Relaxed crystal structures

YIrH6 (R-3m), relaxed in r2SCAN:
{"group": "R-3m", "cell": {"a": 6.335, "c": 5.902}, "sites": [["Ir", "3a", 0, 0, 0], ["Y", "3b", 0, 0, 0.5], ["H", "18h", 0.121, 0.879, 0.1695]]}

Y2CoIrH12 (R-3m), relaxed in r2SCAN:
{"group": "R-3m", "cell": {"a": 4.371, "c": 22.78}, "sites": [["Ir", "3a", 0, 0, 0], ["Co", "3b", 0, 0, 0.5], ["Y", "6c", 0, 0, 0.2464], ["H", "18h", 0.1788, 0.8212, 0.0408], ["H", "18h", 0.166, 0.834, 0.5364]]}

YIrH6 (P3221), relaxed in r2SCAN:
{"group": "P3_221", "cell": {"a": 4.49, "c": 11.6}, "sites": [["Y", "3a", 0.3852, 0, "2/3"], ["Ir", "3b", 0.3442, 0, "1/6"], ["H", "6c", 0.0274, 0.8999, 0.2569], ["H", "6c", 0.1165, 0.6594, 0.9278], ["H", "6c", 0.1373, 0.5959, 0.123]]}

YIrH6 (F-43m), relaxed in r2SCAN:
{"group": "F-43m", "cell": {"a": 6.847}, "sites": [["Ir", "4a", 0, 0, 0], ["Y", "4c", 0.25, 0.25, 0.25], ["H", "24f", 0.2429, 0, 0]]}

NaY2RuIrH12 (R3m), relaxed in r2SCAN:
{"group": "R3m", "cell": {"a": 4.901, "c": 24.017}, "sites": [["Ir", "3a", 0, 0, -0.0013], ["Ru", "3a", 0, 0, 0.5014], ["Y", "3a", 0, 0, 0.1241], ["Y", "3a", 0, 0, 0.6253], ["Na", "3a", 0, 0, 0.8725], ["H", "9b", 0.8412, 0.1588, 0.0389], ["H", "9b", 0.163, 0.837, 0.9599], ["H", "9b", 0.8358, 0.1642, 0.5419], ["H", "9b", 0.1602, 0.8398, 0.4594]]}

Y2IrAlH12 (R3m), relaxed in r2SCANh:
{"group": "R3m", "cell": {"a": 4.828, "c": 23.387}, "sites": [["Ir", "3a", 0, 0, 0], ["Al", "3a", 0, 0, 0.4987], ["Y", "3a", 0, 0, 0.1265], ["Y", "3a", 0, 0, 0.6245], ["H", "9b", 0.8378, 0.1622, 0.0409], ["H", "9b", 0.1624, 0.8376, 0.9592], ["H", "9b", 0.8342, 0.1658, 0.541], ["H", "9b", 0.167, 0.833, 0.4575]]}

NaY2MgIrH12 (R3m), relaxed in r2SCANh:
{"group": "R3m", "cell": {"a": 4.978, "c": 23.718}, "sites": [["Ir", "3a", 0, 0, -0.0013], ["Mg", "3a", 0, 0, 0.4963], ["Y", "3a", 0, 0, 0.1235], ["Y", "3a", 0, 0, 0.6255], ["Na", "3a", 0, 0, 0.8723], ["H", "9b", 0.8428, 0.1572, 0.039], ["H", "9b", 0.1601, 0.8399, 0.9596], ["H", "9b", 0.8306, 0.1694, 0.5454], ["H", "9b", 0.1792, 0.8208, 0.4563]]}

Y2IrAlH12 (I-42d), relaxed in r2SCAN:
{"group": "I-42d", "cell": {"a": 6.784, "c": 13.697}, "sites": [["Ir", "4a", 0, 0, 0], ["Al", "4b", 0, 0, 0.5], ["Y", "8d", 0.2535, 0.25, 0.125], ["H", "8c", 0, 0, 0.1214], ["H", "8c", 0, 0, 0.6243], ["H", "16e", 0.2451, -0.0018, 0.0001], ["H", "16e", 0.2511, 0.0008, 0.5006]]}

CaY2ReIrH12 (R3m), relaxed in r2SCANh:
{"group": "R3m", "cell": {"a": 4.978, "c": 24.449}, "sites": [["Ir", "3a", 0, 0, -0.0029], ["Re", "3a", 0, 0, 0.5034], ["Y", "3a", 0, 0, 0.1217], ["Y", "3a", 0, 0, 0.6264], ["Ca", "3a", 0, 0, 0.8714], ["H", "9b", 0.8451, 0.1549, 0.0369], ["H", "9b", 0.1616, 0.8384, 0.9596], ["H", "9b", 0.8325, 0.1675, 0.5446], ["H", "9b", 0.1636, 0.8364, 0.4599]]}

CaY4ReIr2AlH24 (R3m), relaxed in r2SCAN:
{"group": "R3m", "cell": {"a": 4.918, "c": 47.815}, "sites": [["Ir", "3a", 0, 0, 0], ["Al", "3a", 0, 0, 0.2521], ["Ir", "3a", 0, 0, 0.5054], ["Re", "3a", 0, 0, 0.7558], ["Y", "3a", 0, 0, 0.0629], ["Y", "3a", 0, 0, 0.3147], ["Y", "3a", 0, 0, 0.5683], ["Y", "3a", 0, 0, 0.8184], ["Ca", "3a", 0, 0, 0.44], ["H", "9b", 0.1595, 0.8405, 0.0202], ["H", "9b", 0.8396, 0.1604, 0.9802], ["H", "9b", 0.1642, 0.8358, 0.2728], ["H", "9b", 0.8342, 0.1658, 0.2322], ["H", "9b", 0.1574, 0.8426, 0.5257], ["H", "9b", 0.837, 0.163, 0.4859], ["H", "9b", 0.1682, 0.8318, 0.7773], ["H", "9b", 0.8357, 0.1643, 0.7333]]}

BaY2ReIrH12 (R3m), relaxed in r2SCAN:
{"group": "R3m", "cell": {"a": 5.169, "c": 25.216}, "sites": [["Ir", "3a", 0, 0, 0], ["Re", "3a", 0, 0, 0.501], ["Y", "3a", 0, 0, 0.1188], ["Y", "3a", 0, 0, 0.6281], ["Ba", "3a", 0, 0, 0.8711], ["H", "9b", 0.8475, 0.1525, 0.0375], ["H", "9b", 0.1592, 0.8408, 0.9647], ["H", "9b", 0.8474, 0.1526, 0.5472], ["H", "9b", 0.1522, 0.8478, 0.4558]]}

CaY4ReIr2AlH24 (P3m1), relaxed in r2SCAN:
{"group": "P3m1", "cell": {"a": 4.898, "c": 16.111}, "sites": [["Ir", "1a", 0, 0, 0], ["Y", "1a", 0, 0, 0.1831], ["Re", "1c", "2/3", "1/3", 0.2654], ["Y", "1b", "1/3", "2/3", 0.3291], ["Ca", "1c", "2/3", "1/3", 0.4698], ["Ir", "1b", "1/3", "2/3", 0.5174], ["Y", "1b", "1/3", "2/3", 0.7026], ["Al", "1c", "2/3", "1/3", 0.7581], ["Y", "1c", "2/3", "1/3", 0.9411], ["H", "3d", 0.8392, 0.1608, 0.0595], ["H", "3d", 0.1602, 0.8398, 0.9407], ["H", "3d", 0.8354, 0.1646, 0.3285], ["H", "3d", 0.4983, 0.5017, 0.2008], ["H", "3d", 0.487, 0.513, 0.5803], ["H", "3d", 0.1722, 0.8278, 0.4575], ["H", "3d", 0.5029, 0.4971, 0.8203], ["H", "3d", 0.8332, 0.1668, 0.699]]}

CaY4ReIr2AlH24 (R3m), relaxed in r2SCAN:
{"group": "R3m", "cell": {"a": 4.886, "c": 48.433}, "sites": [["Ir", "3a", 0, 0, 0], ["Ir", "3a", 0, 0, 0.2523], ["Al", "3a", 0, 0, 0.5058], ["Re", "3a", 0, 0, 0.7547], ["Y", "3a", 0, 0, 0.061], ["Y", "3a", 0, 0, 0.3134], ["Y", "3a", 0, 0, 0.5657], ["Ca", "3a", 0, 0, 0.8213], ["Y", "3a", 0, 0, 0.4429], ["H", "9b", 0.161, 0.839, 0.0198], ["H", "9b", 0.8396, 0.1604, 0.9802], ["H", "9b", 0.1611, 0.8389, 0.2721], ["H", "9b", 0.8395, 0.1605, 0.2325], ["H", "9b", 0.1611, 0.8389, 0.526], ["H", "9b", 0.8449, 0.1551, 0.4823], ["H", "9b", 0.1705, 0.8295, 0.7753], ["H", "9b", 0.8323, 0.1677, 0.7331]]}
